Relaxed surfaces of Na2CuFeO4 (P2/m)

Miller indices refer to the conventional cell with roughly a = 5.2 Å, b = 3.0 Å, c = 5.6 Å, beta = 107.9°. A slab's termination, or an adsorbate's site, needn't be the most stable one. Unless it was free, the lattice is the bulk crystal's, which may come from another functional.

A (10-1) slab (6 Cu, 6 Fe, 12 Na and 24 O atoms), relaxed in r2SCAN+U with the first 16 atoms held:
48
Lattice="3.0037 0 0 0 12.6536 0 0 0 25.9653" pbc="T T F"
O 1.502 1.727 11.761
O 1.502 8.054 11.761
Fe 0 0.345 11.898
Na 0 3.508 11.898
Fe 0 6.672 11.898
Na 0 9.835 11.898
O 1.502 5.289 12.034
O 1.502 11.616 12.034
O 0 0.293 13.943
O 0 6.62 13.943
Na 1.502 2.099 14.073
Cu 1.502 5.262 14.073
Na 1.502 8.426 14.073
Cu 1.502 11.589 14.073
O 0 3.905 14.204
O 0 10.232 14.204
Na 0 0.029 7.387
O 1.502 4.481 7.426
Na 0 6.356 7.387
O 1.502 10.808 7.426
O 1.502 1.828 7.65
O 1.502 8.155 7.648
Fe 0 3.222 7.679
Fe 0 9.549 7.678
O 0 3.116 9.635
O 0 9.442 9.635
Cu 1.502 1.747 9.724
Na 1.502 4.96 9.717
Cu 1.502 8.073 9.724
Na 1.502 11.286 9.717
O 0 0.409 9.825
O 0 6.736 9.825
O 1.502 2.489 16.24
Fe 0 3.773 16.243
O 1.502 5.18 16.198
O 1.502 8.816 16.24
Fe 0 10.1 16.243
O 1.502 11.506 16.198
Na 0 0.671 16.306
Na 0 6.998 16.306
O 0 3.59 18.411
O 0 9.917 18.411
Cu 1.502 2.344 18.559
Cu 1.502 8.671 18.559
O 0 1.137 18.689
Na 1.502 5.53 18.662
O 0 7.464 18.689
Na 1.502 11.856 18.662

A (111) slab (10 Cu, 10 Fe, 20 Na and 40 O atoms), relaxed in r2SCAN+U:
80
Lattice="5.9918 0 0 -0.0079 12.6907 0 0 0 23.8142" pbc="T T F"
O 3.049 3.036 7.359
O 5.942 3.047 7.38
Na 1.499 4.994 7.383
Na 4.482 4.951 7.381
O 3.045 9.381 7.359
O 5.938 9.392 7.38
Na 1.495 11.339 7.383
Na 4.478 11.296 7.381
Cu 4.492 1.796 7.489
Cu 4.488 8.142 7.489
O 3.06 0.504 7.642
O 5.929 0.509 7.603
O 3.056 6.849 7.642
O 5.925 6.854 7.603
Fe 1.499 1.85 7.674
Fe 1.495 8.195 7.674
O 1.492 1.74 9.616
O 1.488 8.086 9.616
Cu 2.999 0.35 9.741
Fe 5.924 0.358 9.749
Na 3.005 3.519 9.719
Na 5.945 3.521 9.717
Cu 2.995 6.696 9.741
Fe 5.92 6.704 9.749
Na 3.001 9.864 9.719
Na 5.941 9.866 9.717
O 4.474 1.681 9.759
O 1.48 5.336 9.799
O 4.462 5.301 9.824
O 4.47 8.027 9.759
O 4.458 11.647 9.824
O 1.476 11.681 9.799
O 2.947 0.258 11.763
O 5.986 0.26 11.785
O 2.943 6.603 11.763
O 5.982 6.605 11.785
Na 1.471 2.077 11.907
Na 4.466 2.077 11.907
Cu 1.469 5.25 11.907
Fe 4.464 5.25 11.907
Na 1.467 8.422 11.907
Na 4.462 8.422 11.907
Cu 1.465 11.595 11.907
Fe 4.46 11.595 11.907
O 2.947 3.894 12.029
O 2.943 10.239 12.029
O 5.985 3.896 12.051
O 5.981 10.242 12.051
O 1.457 5.163 14.015
O 4.467 5.198 13.99
O 1.453 11.509 14.015
O 4.463 11.543 13.99
Na 2.987 0.633 14.097
Na 5.928 0.635 14.095
O 4.459 2.472 14.055
Fe 3.009 3.795 14.065
Cu 5.934 3.804 14.073
Na 2.983 6.978 14.097
Na 5.924 6.981 14.095
O 4.455 8.818 14.055
Fe 3.005 10.141 14.065
Cu 5.93 10.149 14.073
O 1.449 2.413 14.198
O 1.445 8.759 14.198
Fe 1.442 2.304 16.141
Fe 1.438 8.65 16.141
O 3.004 3.645 16.211
O 5.872 3.65 16.172
O 3 9.99 16.211
O 5.869 9.995 16.172
Cu 4.44 2.358 16.325
Cu 4.436 8.703 16.325
O 2.991 1.107 16.435
Na 1.438 5.505 16.431
Na 4.447 5.548 16.434
O 2.987 7.452 16.435
Na 1.434 11.851 16.431
Na 4.443 11.893 16.434
O 5.884 1.118 16.455
O 5.88 7.463 16.455

A (20-1) slab (8 Cu, 8 Fe, 16 Na and 32 O atoms), relaxed in r2SCAN+U with the first 20 atoms held:
64
Lattice="6.0074 0 0 0 10.7545 0 0 0 25.0595" pbc="T T F"
Fe 0 2.076 11.25
Fe 3.004 2.076 11.25
Cu 1.502 7.453 11.25
Cu 4.506 7.453 11.25
O 1.502 0.867 11.934
O 4.506 0.867 11.934
O 0 6.265 11.918
O 3.004 6.265 11.918
Na 1.502 4.56 12.53
Na 4.506 4.56 12.53
Na 0 9.937 12.53
Na 3.004 9.937 12.53
O 0 2.856 13.141
O 3.004 2.856 13.141
O 1.502 8.253 13.126
O 4.506 8.253 13.126
Cu 1.502 1.667 13.81
Cu 4.506 1.667 13.81
Fe 0 7.045 13.81
Fe 3.004 7.045 13.81
Na 1.496 4.884 7.281
Na 0.007 10.47 7.279
O 0.085 3.276 7.898
O 2.919 3.313 7.935
O 4.566 8.849 8.014
O 1.443 8.858 8.028
Cu 1.509 2.289 8.597
Cu 4.499 2.363 8.575
Fe 6.006 7.841 8.803
Fe 3.007 7.934 8.752
O 0.032 1.211 9.207
O 1.5 6.555 9.182
O 2.976 1.291 9.298
O 4.507 6.642 9.355
Na 5.973 4.843 9.844
Na 3.038 4.858 9.848
Na 1.529 10.341 9.883
Na 4.474 10.36 9.852
O 0.013 8.641 10.589
O 2.993 8.65 10.568
O 4.517 3.247 10.692
O 1.489 3.262 10.718
O 4.492 5.858 14.342
O 1.514 5.873 14.368
O 3.016 0.479 14.47
O 5.996 0.471 14.491
Na 0.034 4.263 15.212
Na 2.97 4.276 15.215
Na 1.47 9.515 15.207
Na 4.533 9.533 15.176
O 1.503 2.478 15.705
O 5.98 7.829 15.761
O 4.504 2.565 15.877
O 3.035 7.909 15.851
Fe 0.003 1.187 16.307
Fe 3.003 1.279 16.257
Cu 1.495 6.758 16.484
Cu 4.512 6.831 16.462
O 1.563 0.271 17.045
O 4.447 0.262 17.031
O 5.922 5.808 17.125
O 3.088 5.845 17.161
Na 4.499 4.237 17.78
Na 3.011 9.405 17.78
